Relaxed point defects in CaAlSnN3 (Pmc21)

Each is one defect in a periodic cell, named by the atoms that it adds and removes. Nearby atoms may have rearranged, and its site needn't be the most stable one. Unless it was free, the lattice is the bulk crystal's, which may come from another functional.

N in place of one Sn atom (Al16Ca16N49Sn15, charge -3), loosely relaxed in r2SCAN:
96
Lattice="0 12.0127 0 -10.5519 6.0064 0 0 6.0064 10.6971" pbc="T T T"
Ca -5.232 10.89 0
Ca -10.497 14.02 0.018
Sn -3.311 1.97 0.103
Al -1.598 5.036 0.121
Sn -3.199 7.861 0.092
Al -8.829 11.096 0.132
Al -1.673 11.059 0.141
Sn -7.214 13.955 0.079
Al -8.831 17.008 0.162
Ca -5.778 7.125 1.779
N -1.927 5.28 1.981
N -2.007 11.273 1.992
N -8.614 11.367 2.013
N -8.551 17.342 1.991
N -7.463 14.127 2.149
N -3.178 8.055 2.176
N -3.134 14.116 2.17
N -5.283 4.737 2.394
N -5.26 10.845 2.45
N -0.031 1.633 2.453
N -0.04 7.754 2.516
Ca -10.509 10.055 2.61
Ca -5.292 13.175 2.625
Ca -0.002 10.154 2.705
Sn -3.36 4.091 2.779
Al -1.715 6.975 2.806
Sn -3.398 10.006 2.78
Sn -7.191 10.144 2.802
Al -8.909 13.027 2.822
Al -1.718 12.963 2.791
Sn -7.187 16.079 2.795
Al -8.907 6.976 2.906
N -7.463 8.159 2.883
N -1.997 6.726 4.66
N -2.023 12.724 4.652
N -8.614 12.826 4.677
N -3.149 9.915 4.85
N -3.122 15.943 4.848
N -7.448 15.987 4.839
N -8.743 18.7 4.772
N -7.334 10.129 4.935
N -5.3 13.353 5.026
N -10.535 10.384 5.133
Sn -7.227 8.023 5.168
N -0.031 10.296 5.19
Ca -0.054 7.931 5.325
Ca -0.051 13.971 5.336
Ca -5.3 16.956 5.295
N -5.322 7.23 5.394
Sn -3.422 7.94 5.436
Ca -5.233 11.01 5.362
Al -1.679 5.056 5.469
Al -1.701 11.042 5.478
Al -8.852 11.118 5.469
Sn -7.201 14.04 5.469
Sn -3.389 13.979 5.488
Al -8.908 17.044 5.553
N -1.973 5.271 7.334
N -8.595 11.303 7.337
N -1.975 11.288 7.325
N -8.59 17.247 7.398
N -7.483 20.102 7.387
N -3.114 8.075 7.517
N -3.16 14.05 7.548
N -7.475 14.149 7.49
N -0.014 13.729 7.736
N -5.284 10.761 7.802
N -5.277 16.705 7.77
N -10.547 13.669 7.886
Ca -5.364 19.1 7.895
Sn -7.209 10 8.044
Ca -0.007 10.076 8.039
Ca -10.537 22.118 7.993
Sn -3.358 10.046 8.119
Al -8.845 12.996 8.053
Al -1.646 12.967 8.138
Sn -3.366 16.034 8.144
Al -8.886 18.996 8.08
Al -1.689 6.956 8.163
Ca -5.431 13.171 8.281
Sn -7.211 16.041 8.337
N -8.357 12.649 9.919
N -1.928 6.734 10.026
N -1.713 12.725 9.999
N -8.661 18.817 9.974
N -7.454 21.917 10.139
N -3.033 9.919 10.166
N -3.051 15.89 10.194
N -7.326 16.162 10.337
N -4.841 12.863 10.383
N -7.318 13.264 10.417
N -5.259 19.32 10.463
N -10.53 22.414 10.517
Ca -5.234 10.725 10.594
N -10.491 16.269 10.551
Ca -10.379 13.898 10.674

N in place of one Sn atom (Al16Ca16N49Sn15, charge -5), loosely relaxed in r2SCAN:
96
Lattice="0 12.0127 0 -10.5519 6.0064 0 0 6.0064 10.6971" pbc="T T T"
N -5.057 7.431 0.017
Ca -5.374 10.56 0.013
Ca -10.453 13.94 0.01
Sn -3.325 1.998 0.087
Al -1.695 5.069 0.13
Sn -3.183 8.006 0.147
Al -8.864 11.02 0.074
Sn -7.155 13.821 0.122
Al -1.705 11.119 0.167
Al -8.914 16.927 0.202
N -8.573 11.282 1.948
N -1.99 5.34 1.993
N -2.039 11.37 2.013
N -8.623 17.253 2.039
N -2.943 8.197 2.236
N -7.335 14.005 2.209
N -3.104 14.163 2.165
Ca -5.27 7.232 2.396
Ca -0.011 4.054 2.523
N -5.309 4.807 2.476
N -10.528 7.662 2.467
N -5.278 10.707 2.453
N -10.489 13.679 2.49
Ca -0.07 10.079 2.641
Ca -5.192 13.039 2.568
Sn -7.197 16.015 2.745
Sn -3.395 4.106 2.779
Al -1.622 6.996 2.842
N -7.349 8.014 2.778
Sn -7.221 10.005 2.769
Al -8.827 12.939 2.802
Al -1.672 13.028 2.8
Al -8.857 6.941 2.886
Sn -3.359 10.096 2.855
N -8.578 12.762 4.64
N -1.954 6.79 4.694
N -1.991 12.782 4.672
N -7.462 15.964 4.8
N -8.717 18.736 4.773
N -3.17 9.995 4.921
N -7.406 10.067 4.861
N -3.167 15.982 4.859
N -0.055 4.368 4.959
N -5.272 13.339 4.959
N -0.043 10.309 5.149
N -5.261 7.269 5.241
Sn -7.218 8.033 5.288
Ca -0.028 14.02 5.339
Ca -5.343 16.971 5.285
Al -1.687 5.079 5.45
Ca -5.329 11.005 5.406
Al -8.926 11.06 5.4
Ca -10.505 13.937 5.372
Sn -7.18 14.006 5.409
Sn -3.366 8.003 5.507
Al -1.684 11.091 5.505
Sn -3.4 14.005 5.502
Al -8.917 17.056 5.493
N -8.785 11.227 7.205
N -1.962 5.319 7.323
N -8.605 17.329 7.321
N -1.923 11.314 7.362
N -7.545 14.193 7.391
N -7.418 20.205 7.47
N -3.12 8.12 7.581
N -3.143 14.104 7.553
N -5.304 16.723 7.736
N -5.248 10.823 7.757
N -10.52 13.717 7.835
N -10.548 19.779 7.791
Ca -10.535 16.093 8.045
Ca -5.35 19.121 7.969
Al -8.803 12.899 8.081
Sn -3.371 16.094 8.13
Ca -0.02 16.154 8.137
Al -8.844 19.055 8.083
Al -1.644 7.01 8.169
Sn -3.383 10.126 8.153
Sn -7.262 10.248 8.218
Al -1.646 13.009 8.153
Sn -7.273 16.07 8.211
Ca -5.542 13.28 8.418
N -7.23 12.141 9.298
N -8.569 12.416 9.869
N -1.863 6.808 10.039
N -1.809 12.765 10.011
N -8.613 18.725 9.955
N -3.204 10.006 10.226
N -7.505 15.942 10.193
N -3.068 16.004 10.172
N -7.557 21.728 10.314
N -5.211 19.119 10.504
N -0.036 10.298 10.552
Ca -5.527 11.163 10.635
Ca -10.184 13.884 10.609
N -0.082 16.288 10.666

N in place of one Sn atom (Al16Ca16N49Sn15, charge +2, atomic moments summing to 0.7 μB), loosely relaxed in r2SCAN:
96
Lattice="0 12.0127 0 -10.5519 6.0064 0 0 6.0064 10.6971" pbc="T T T"
Ca -5.276 4.892 0
Al -1.702 5.041 0.136
Al -1.669 11.12 0.123
Sn -7.164 13.939 0.135
Sn -3.372 13.991 0.14
Sn -3.221 8.01 0.167
N -7.867 8.226 0.205
Al -8.964 11.029 0.164
Al -8.816 17.051 0.186
N -7.711 8.14 1.567
N -1.978 5.289 1.983
N -8.624 11.292 1.97
N -1.994 11.304 1.98
N -8.562 17.246 1.994
N -3.11 8.085 2.225
N -7.396 14.063 2.188
N -3.149 14.11 2.199
N -5.285 4.798 2.447
N -5.3 10.628 2.362
N -10.544 13.706 2.434
N -0.024 1.673 2.463
Ca -5.348 7.161 2.459
Ca -5.245 13.03 2.629
Ca -0.043 4.081 2.706
Al -8.946 6.899 2.706
Sn -7.236 10.054 2.693
Ca -0.02 10.086 2.674
Sn -3.374 4.073 2.801
Al -1.664 6.966 2.806
Sn -3.344 10.046 2.807
Al -8.882 12.979 2.795
Al -1.706 12.979 2.806
Sn -7.163 16.031 2.8
N -8.49 18.74 4.545
N -8.578 12.723 4.647
N -1.939 6.743 4.666
N -1.96 12.76 4.662
N -7.462 9.886 4.755
N -3.135 9.957 4.86
N -7.391 15.919 4.852
N -3.149 15.956 4.864
N -5.261 7.281 5.027
N -5.253 13.227 5.056
N -0.005 4.325 5.216
N -10.538 16.37 5.16
Ca -10.536 13.941 5.332
Ca -5.276 16.96 5.326
Ca -10.512 19.922 5.31
Sn -3.351 7.972 5.438
Ca -5.292 10.889 5.36
Sn -7.154 13.939 5.411
Al -8.834 17.049 5.434
Al -1.696 5.059 5.486
Sn -7.159 7.953 5.458
Al -8.875 11.058 5.476
Al -1.683 11.077 5.47
Sn -3.36 13.975 5.462
N -2.018 5.306 7.334
N -1.987 11.302 7.323
N -8.532 17.257 7.316
N -8.528 11.323 7.375
N -3.121 8.095 7.509
N -7.376 14.045 7.469
N -3.119 14.087 7.528
N -7.389 20.071 7.52
N -5.277 10.769 7.816
N -10.516 13.678 7.933
N -10.507 19.679 7.874
Ca -10.544 22.141 7.946
Ca -0.019 10.127 7.96
N -5.323 16.702 7.977
Sn -7.174 10.024 8.138
Sn -3.355 10.057 8.137
Al -8.809 13.043 8.129
Al -1.663 12.971 8.126
Ca -5.256 13.126 8.096
Al -8.826 18.93 8.144
Ca -5.239 19.079 8.064
Al -1.692 6.974 8.161
Sn -7.232 15.949 8.151
Sn -3.341 16.039 8.16
N -2.002 6.771 10.006
N -1.925 12.738 9.996
N -8.46 18.618 9.985
N -3.149 9.943 10.203
N -8.305 13.172 10.205
N -3.071 15.963 10.217
N -7.429 21.943 10.201
N -7.623 15.493 10.355
N -10.5 22.511 10.448
N -0.041 10.329 10.471
N -5.069 13.203 10.515
N -5.266 19.208 10.508
Ca -0.054 7.964 10.645
Ca -5.303 16.795 10.643
Ca -10.47 19.986 10.601

N in place of one Sn atom (Al16Ca16N49Sn15, charge -2, atomic moments summing to 0.7 μB), loosely relaxed in r2SCAN:
96
Lattice="0 12.0127 0 -10.5519 6.0064 0 0 6.0064 10.6971" pbc="T T T"
Sn -7.162 13.933 0.042
Sn -3.37 1.965 0.078
Al -1.705 5.065 0.146
Al -8.787 5.176 0.084
Ca -10.49 7.922 0.053
Sn -3.251 7.95 0.13
Al -8.923 10.929 0.127
Al -1.655 11.111 0.118
N -8.528 11.245 1.947
N -8.525 17.381 1.94
N -1.986 5.295 1.999
N -1.945 11.307 1.984
N -7.424 14.093 2.108
N -3.113 14.1 2.147
N -3.057 8.123 2.208
Ca -5.344 7.184 2.319
N -5.277 4.752 2.427
N -5.254 10.739 2.391
N -10.522 13.673 2.408
N -10.541 7.7 2.525
Ca -5.252 13.078 2.529
Ca -10.514 16.112 2.599
Ca -10.546 10.094 2.66
Al -8.854 12.947 2.74
Sn -7.194 16.073 2.732
Sn -3.371 4.048 2.78
Al -1.658 6.98 2.796
Sn -3.338 10.067 2.795
Al -1.671 12.984 2.807
Al -8.845 6.999 2.895
Sn -7.164 10.069 2.899
N -7.319 8.079 2.954
N -8.582 12.726 4.596
N -1.935 6.751 4.661
N -1.993 12.729 4.662
N -7.465 15.932 4.784
N -3.119 15.949 4.85
N -8.717 18.678 4.778
N -3.167 9.941 4.867
N -5.247 13.333 4.93
N -7.317 10.082 5.014
N -0.047 10.279 5.12
Sn -7.178 7.961 5.208
N -10.536 10.364 5.18
N -5.247 7.162 5.279
Ca -10.53 13.93 5.299
Ca -0.018 13.947 5.34
Sn -7.165 13.959 5.331
Ca -5.31 16.888 5.298
Sn -3.371 7.953 5.445
Ca -5.218 11.027 5.415
Al -1.679 5.069 5.471
Al -1.694 11.039 5.47
Al -8.85 11.087 5.511
Sn -3.367 13.98 5.468
Al -8.927 17.002 5.484
N -2.019 5.301 7.327
N -1.971 11.291 7.332
N -7.415 14.021 7.35
N -8.614 17.188 7.338
N -8.61 11.291 7.389
N -7.403 20.059 7.424
N -3.137 8.11 7.532
N -3.136 14.07 7.538
N -5.288 10.855 7.846
N -10.546 13.681 7.781
N -10.511 19.698 7.848
N -5.339 16.635 7.877
Ca -5.303 19.03 7.923
Sn -7.186 10 8.043
Ca -0.006 16.127 7.988
Al -1.681 6.988 8.142
Sn -3.385 10.077 8.143
Ca -0.043 10.055 8.053
Al -8.846 13.012 8.074
Sn -7.281 15.895 8.132
Al -8.821 18.923 8.072
Al -1.648 12.967 8.153
Sn -3.358 16.043 8.169
Ca -5.37 13.223 8.278
N -8.366 12.991 9.922
N -8.468 18.576 9.941
N -1.942 6.78 9.998
N -1.832 12.754 10.012
N -7.809 15.437 10.139
N -7.443 21.931 10.137
N -3.187 9.971 10.211
N -3.077 15.969 10.217
N -0.07 10.297 10.549
N -5.26 19.139 10.475
N -10.487 22.479 10.477
Ca -5.335 11.019 10.647
N -5.122 13.307 10.577
Ca -10.443 19.958 10.593
N -8.118 14.157 10.691
Ca -5.408 16.593 10.685

N in place of one Sn atom (Al16Ca16N49Sn15, charge -4, atomic moments summing to 0.7 μB), loosely relaxed in r2SCAN:
96
Lattice="0 12.0127 0 -10.5519 6.0064 0 0 6.0064 10.6971" pbc="T T T"
Ca -5.36 10.595 0.022
Ca -10.488 13.952 0
Sn -3.345 1.989 0.082
Al -1.695 5.066 0.134
Sn -3.202 7.987 0.142
Al -8.872 11.033 0.084
Sn -7.169 13.842 0.097
Al -1.686 11.112 0.15
Al -8.89 16.94 0.194
N -1.981 5.33 1.998
N -8.579 11.296 1.961
N -2.008 11.346 2.003
N -8.604 17.261 2.02
N -2.977 8.181 2.229
N -7.371 14.042 2.176
N -3.112 14.144 2.156
Ca -5.284 7.228 2.373
N -5.294 4.793 2.469
N -10.533 7.671 2.461
N -5.273 10.742 2.455
N -10.503 13.694 2.493
Ca -10.551 10.077 2.567
Ca -5.222 13.071 2.571
Ca -0.051 10.089 2.668
Sn -3.381 4.089 2.781
Al -1.636 6.997 2.838
N -7.357 8.032 2.797
Sn -7.21 10.024 2.771
Sn -3.362 10.092 2.839
Al -8.839 12.956 2.805
Al -1.676 13.016 2.794
Sn -7.186 16.031 2.764
Al -8.863 6.947 2.881
N -1.957 6.78 4.692
N -8.572 12.769 4.65
N -1.995 12.767 4.664
N -7.462 15.967 4.809
N -8.728 18.719 4.762
N -3.174 9.984 4.909
N -7.383 10.068 4.878
N -3.138 15.97 4.857
N -5.277 13.347 4.968
N -0.019 4.381 5.062
N -5.265 7.244 5.235
Sn -7.215 8.011 5.232
N -0.049 10.304 5.162
Ca -0.03 14.003 5.332
Ca -5.322 16.948 5.29
Ca -5.31 11.015 5.394
Al -8.878 11.074 5.44
Ca -10.519 13.934 5.351
Sn -7.18 14.015 5.422
Al -1.683 5.083 5.467
Sn -3.378 7.994 5.485
Al -1.697 11.081 5.5
Sn -3.395 13.996 5.493
Al -8.921 17.049 5.503
N -1.979 5.314 7.334
N -8.664 11.259 7.275
N -8.617 17.303 7.334
N -1.961 11.308 7.356
N -7.524 14.191 7.411
N -7.43 20.154 7.433
N -3.129 8.117 7.567
N -3.159 14.089 7.55
N -5.301 16.721 7.745
N -5.285 10.833 7.799
N -10.528 13.701 7.825
N -0.009 13.76 7.777
Ca -5.341 19.102 7.943
Ca -0.003 10.087 8.037
Al -8.812 12.957 8.08
Al -1.66 13.002 8.148
Sn -3.376 16.075 8.139
Ca -0.009 16.143 8.064
Al -8.866 19.029 8.075
Al -1.657 7.001 8.168
Sn -7.223 10.118 8.166
Sn -3.398 10.108 8.158
Sn -7.265 16.071 8.232
Ca -5.518 13.262 8.385
N -7.265 12.27 9.457
N -8.538 12.499 9.904
N -1.876 6.807 10.038
N -1.821 12.754 10.004
N -8.637 18.744 9.955
N -3.204 9.997 10.227
N -7.491 15.97 10.215
N -3.061 15.988 10.181
N -7.515 21.774 10.236
N -5.233 19.126 10.488
N -0.038 10.295 10.552
Ca -10.255 13.911 10.636
N -0.041 16.324 10.585
Ca -5.481 11.112 10.654
N -5.063 13.379 10.692

Ca in place of one N atom (Al16Ca17N47Sn16, charge +1), loosely relaxed in r2SCAN:
96
Lattice="0 12.0127 0 -10.5519 6.0064 0 0 6.0064 10.6971" pbc="T T T"
Sn -3.324 1.992 0.125
Al -1.637 5.016 0.107
Sn -7.312 7.86 0.104
Sn -3.245 7.852 0.105
Al -8.886 11.032 0.144
Al -1.66 11.024 0.143
Sn -7.233 14.013 0.124
Al -8.912 17.034 0.106
Ca -5.277 9.243 1.282
N -2.04 5.314 1.945
N -8.51 17.333 1.945
N -8.836 11.319 1.993
N -1.708 11.312 1.992
N -7.288 8.156 2.187
N -3.268 8.151 2.188
N -3.076 14.05 2.185
N -7.482 14.06 2.185
N -5.273 4.597 2.428
N -10.461 7.747 2.5
N -0.097 7.744 2.497
Ca -0.077 4.092 2.705
Ca -5.28 13.12 2.68
Ca -10.466 16.1 2.706
Sn -3.336 4.001 2.801
Al -8.788 7.008 2.788
Al -1.769 7.003 2.787
Al -8.99 12.991 2.8
Al -1.564 12.986 2.799
Sn -7.211 16.022 2.801
Ca -5.28 6.844 2.852
Sn -7.281 10.349 2.867
Sn -3.265 10.346 2.864
N -2.052 6.691 4.627
N -8.506 18.709 4.628
N -8.626 12.743 4.654
N -1.93 12.735 4.653
N -7.492 9.958 4.914
N -3.054 9.951 4.911
N -7.388 15.912 4.865
N -3.158 15.903 4.865
N -5.279 13.213 5.118
N -0.044 4.333 5.191
N -5.28 7.252 5.223
N -10.502 16.343 5.193
Ca -0.064 7.924 5.3
Ca -10.497 19.938 5.298
Ca -5.273 10.859 5.406
Ca -5.271 16.872 5.443
Al -1.726 5.034 5.482
Sn -7.216 8 5.453
Sn -3.343 7.995 5.451
Al -8.927 11.069 5.5
Al -1.622 11.064 5.5
Sn -7.211 13.936 5.473
Sn -3.346 13.928 5.471
Al -8.822 17.051 5.483
N -2.018 5.267 7.332
N -8.592 11.306 7.336
N -1.955 11.297 7.335
N -8.528 17.286 7.332
N -3.118 8.098 7.515
N -7.441 20.119 7.517
N -7.421 14.071 7.552
N -3.137 14.061 7.55
N -0.04 7.668 7.801
N -5.273 10.729 7.831
N -10.518 19.679 7.799
N -5.271 16.813 7.866
Ca -5.28 19.258 7.871
Ca -10.534 16.081 7.952
Ca -0.008 16.079 7.952
Al -1.711 6.945 8.137
Sn -7.224 10.064 8.138
Sn -3.324 10.056 8.137
Al -8.924 12.966 8.121
Al -1.632 12.96 8.12
Ca -5.279 13.081 8.051
Al -8.845 18.963 8.139
Sn -7.202 16.03 8.173
Sn -3.342 16.022 8.172
N -8.687 12.711 9.977
N -1.871 12.703 9.976
N -8.511 18.695 9.988
N -2.047 18.687 9.986
N -3.091 9.943 10.192
Ca -5.267 17.276 10.219
N -7.453 21.967 10.193
N -7.312 15.923 10.28
N -3.231 15.912 10.279
N -10.531 16.296 10.434
N -0.013 16.292 10.433
N -5.279 19.484 10.446
N -5.279 13.252 10.52
Ca -0.069 7.92 10.667
Ca -5.272 10.849 10.693
Ca -10.494 19.93 10.668

Ca in place of one N atom (Al16Ca17N47Sn16, charge +3), loosely relaxed in r2SCAN:
96
Lattice="0 12.0127 0 -10.5519 6.0064 0 0 6.0064 10.6971" pbc="T T T"
Ca -5.35 4.929 0.034
Al -1.717 4.995 0.003
Ca -5.263 10.871 0.035
Sn -3.34 7.944 0.128
Al -1.728 11.102 0.137
Sn -3.387 13.984 0.128
Sn -7.184 7.994 0.156
Sn -7.195 13.943 0.159
Al -8.834 17.085 0.165
Ca -9.918 11.776 1.237
N -1.725 5.228 1.939
N -2.073 11.287 1.978
N -8.505 17.261 2.029
N -7.465 8.107 2.212
N -3.074 8.055 2.179
N -3.089 14.127 2.173
N -7.324 14.129 2.254
N -5.195 4.853 2.497
N -10.543 7.51 2.48
N -5.341 10.684 2.463
N -10.467 13.695 2.458
Ca -0.036 10.228 2.639
Sn -3.287 4.089 2.74
Ca -5.294 7.236 2.679
Sn -7.388 10.16 2.746
Ca -5.193 13.044 2.671
Al -1.655 6.962 2.803
Sn -3.407 10.019 2.793
Al -1.708 12.923 2.806
Al -8.835 6.915 2.852
Sn -7.092 16.127 2.885
Ca -0.153 3.681 3.054
Al -8.798 13.466 3.11
N -1.957 6.707 4.633
N -1.943 12.731 4.661
N -8.563 18.683 4.75
N -3.118 9.927 4.837
N -8.569 12.776 4.754
N -3.032 15.913 4.788
N -7.449 9.916 4.851
N -7.358 15.94 4.972
N -5.248 7.298 5.135
N -5.215 13.21 5.09
N -10.531 10.311 5.286
Ca -5.302 10.845 5.302
N -10.549 16.3 5.275
Ca -5.135 16.976 5.288
Al -1.68 5.046 5.496
Ca -0.039 7.849 5.459
Sn -7.174 7.972 5.459
Sn -3.327 7.974 5.453
Al -8.828 11.032 5.518
Al -1.713 11.053 5.469
Sn -7.077 13.936 5.51
Sn -3.327 13.966 5.452
Ca -10.541 19.834 5.497
Al -8.866 17.015 5.584
N -2.022 5.313 7.314
N -8.502 11.274 7.347
N -2.037 11.32 7.32
N -3.047 8.126 7.504
N -7.328 14.007 7.536
N -3.116 14.089 7.514
N -7.397 20.037 7.545
N -5.187 16.808 7.706
N -8.66 17.171 7.651
Ca -0.209 9.897 7.79
N -5.301 10.698 7.79
N -10.514 13.558 7.868
N -0.001 13.756 7.902
Ca -10.546 22.272 7.92
Ca -5.204 13.019 8.049
Sn -6.986 15.95 8.006
Ca -5.204 19.137 8.013
Sn -3.395 10.058 8.139
Sn -3.317 16.037 8.145
Al -1.691 6.946 8.169
Sn -7.193 9.996 8.17
Al -8.798 12.927 8.182
Al -1.687 12.967 8.154
Al -8.873 19.054 8.164
Al -8.872 16.903 9.664
N -8.49 12.721 10.025
N -1.928 12.737 10.019
N -2.036 18.761 10.001
N -7.357 15.918 10.071
N -8.685 18.741 10.097
N -3.198 9.951 10.217
N -3.098 15.91 10.197
N -10.539 16.328 10.235
N -7.468 21.884 10.228
Ca -0.076 14.243 10.403
N -5.263 13.283 10.506
N -0.006 16.513 10.549
N -5.301 19.233 10.506
Ca -10.531 13.829 10.637

Ca in place of one N atom (Al16Ca17N47Sn16, charge +5), loosely relaxed in r2SCAN:
96
Lattice="0 12.0127 0 -10.5519 6.0064 0 0 6.0064 10.6971" pbc="T T T"
Sn -7.129 7.968 0.023
Sn -3.309 8.026 0.027
Sn -7.251 14.044 0.028
Sn -3.425 13.967 0.024
Al -1.76 5.046 0.126
Al -8.785 11.059 0.125
Al -1.672 11.082 0.126
Al -8.875 17.098 0.123
N -2.181 5.299 1.946
N -8.362 11.315 1.945
N -1.9 11.316 2.04
N -8.648 17.335 2.039
N -7.156 8.125 2.113
N -2.944 8.17 2.072
N -3.392 14.121 2.114
N -7.624 14.193 2.071
Ca -10.536 15.535 2.251
N -5.362 4.788 2.444
N -0.002 7.28 2.421
N -5.177 10.808 2.452
Ca -4.983 7.098 2.583
Ca -10.546 10.61 2.581
Ca -5.577 13.115 2.581
Sn -3.464 4.048 2.822
Al -1.751 6.913 2.798
Sn -3.334 10.003 2.814
Sn -7.077 10.065 2.821
Al -8.804 12.924 2.799
Sn -7.212 16.022 2.813
Al -8.025 6.802 2.88
Al -2.536 12.791 2.881
Ca -0.001 12.022 3.406
N -2.022 6.767 4.646
N -8.534 12.78 4.646
N -1.937 12.813 4.604
N -8.622 18.831 4.604
N -3.129 9.937 4.865
N -7.404 9.979 4.853
N -7.416 15.957 4.864
N -3.138 15.975 4.854
N -5.307 7.303 5.032
N -5.253 13.311 5.031
N -10.548 16.425 4.995
N -10.548 10.409 5.06
Ca -0.004 7.922 5.344
Ca -5.257 10.969 5.347
Ca -5.283 16.974 5.351
Al -1.682 5.09 5.459
Sn -3.394 7.971 5.503
Sn -7.163 8.051 5.498
Al -1.717 11.025 5.488
Al -8.864 11.101 5.459
Sn -7.163 13.987 5.502
Sn -3.393 14.049 5.498
Al -8.831 17.039 5.489
Ca -0.006 14.169 5.623
N -1.924 5.311 7.32
N -8.621 11.327 7.319
N -1.978 11.302 7.291
N -8.568 17.318 7.292
N -3.175 8.077 7.549
N -7.384 14.095 7.548
N -3.102 14.146 7.522
N -7.457 20.162 7.521
N -5.273 10.794 7.78
N -5.27 16.802 7.782
N -0.005 7.78 7.887
N -0.004 13.693 7.911
Ca -5.226 13.13 8.045
Ca -5.335 19.138 8.047
Al -1.696 6.991 8.132
Sn -7.199 10.133 8.122
Sn -3.369 10.063 8.111
Al -8.861 13.006 8.133
Al -1.716 12.974 8.124
Sn -7.176 16.078 8.111
Sn -3.346 16.132 8.124
Ca -10.546 16.229 8.056
Al -8.841 18.988 8.125
Ca -10.546 22.167 8.152
N -2.044 12.686 9.94
N -8.512 18.702 9.941
N -1.951 6.755 10.026
N -8.607 12.774 10.026
N -3.116 9.902 10.156
N -7.428 10.014 10.184
N -7.423 15.92 10.156
N -3.117 16.007 10.186
Ca -0.007 8.059 10.346
N -5.214 13.274 10.474
Ca -0.005 13.695 10.501
N -5.346 19.287 10.478
N -10.547 16.439 10.648
N -10.547 22.289 10.619
Ca -5.244 10.922 10.664
Ca -5.296 16.934 10.667

Ca in place of one N atom (Al16Ca17N47Sn16, charge -1), loosely relaxed in r2SCAN:
96
Lattice="0 12.0127 0 -10.5519 6.0064 0 0 6.0064 10.6971" pbc="T T T"
Ca -0.071 1.921 0.001
Al -1.609 5.008 0.119
Sn -3.249 7.846 0.1
Sn -7.304 7.858 0.103
Sn -7.22 14.003 0.135
Sn -3.342 13.975 0.139
Al -8.943 17.033 0.116
Al -8.852 11.029 0.161
Al -1.7 11.019 0.166
Ca -5.272 9.419 1.159
N -2.003 5.295 1.957
N -8.808 11.305 2.015
N -1.75 11.288 2.022
N -8.542 17.324 1.954
N -3.22 8.149 2.17
N -7.334 8.164 2.173
N -3.112 14.042 2.21
N -7.447 14.056 2.207
N -5.271 4.671 2.438
N -10.492 7.735 2.513
N -0.073 7.734 2.51
Ca -0.051 4.084 2.724
Ca -5.277 13.011 2.717
Ca -10.486 16.096 2.716
Sn -3.342 4.009 2.799
Al -8.806 7.007 2.78
Ca -5.278 6.966 2.772
Al -1.753 6.995 2.778
Al -8.966 12.977 2.811
Al -1.594 12.965 2.815
Sn -7.203 16.034 2.796
Sn -7.212 10.342 2.869
Sn -3.339 10.321 2.893
N -2.031 6.677 4.623
N -8.523 18.704 4.623
N -8.628 12.738 4.671
N -1.93 12.726 4.675
N -3.008 9.928 4.939
N -7.523 9.954 4.922
N -7.38 15.911 4.867
N -3.159 15.898 4.87
N -0.048 4.317 5.205
N -5.279 7.29 5.183
N -5.279 13.162 5.181
N -10.49 16.338 5.199
Ca -0.056 7.926 5.306
Ca -10.507 19.931 5.31
Sn -7.231 8.003 5.434
Sn -3.323 7.982 5.445
Ca -5.264 10.799 5.401
Ca -5.268 16.906 5.378
Al -1.727 5.023 5.489
Al -8.934 11.062 5.516
Al -1.609 11.054 5.52
Sn -7.202 13.932 5.483
Sn -3.354 13.923 5.488
Al -8.816 17.046 5.486
N -8.533 17.281 7.334
N -2.01 17.268 7.338
N -8.609 11.292 7.357
N -1.939 11.277 7.361
N -3.098 8.076 7.51
N -7.466 20.11 7.5
N -3.134 14.05 7.569
N -7.425 14.058 7.565
N -0.037 7.665 7.793
N -5.27 10.699 7.836
N -5.273 16.824 7.8
Ca -5.286 19.286 7.772
N -10.524 19.671 7.801
Ca -5.28 13.052 8.038
Ca -10.515 16.069 7.971
Ca -0.022 16.064 7.97
Al -1.699 6.931 8.145
Al -1.633 12.948 8.137
Al -8.927 12.959 8.136
Al -8.851 18.953 8.143
Sn -7.23 10.044 8.151
Sn -3.315 10.027 8.157
Sn -7.18 16.029 8.161
Sn -3.368 16.025 8.17
N -8.708 12.716 9.996
N -1.853 12.7 9.995
N -8.529 18.699 9.995
N -2.016 18.688 9.998
N -3.048 9.925 10.211
Ca -5.296 17.481 10.165
N -5.284 19.724 10.176
N -7.495 21.965 10.205
N -7.279 15.93 10.269
N -3.278 15.926 10.28
N -10.499 16.293 10.442
N -5.278 13.242 10.511
N -0.047 16.285 10.451
Ca -5.268 10.809 10.67
Ca -10.494 19.93 10.694
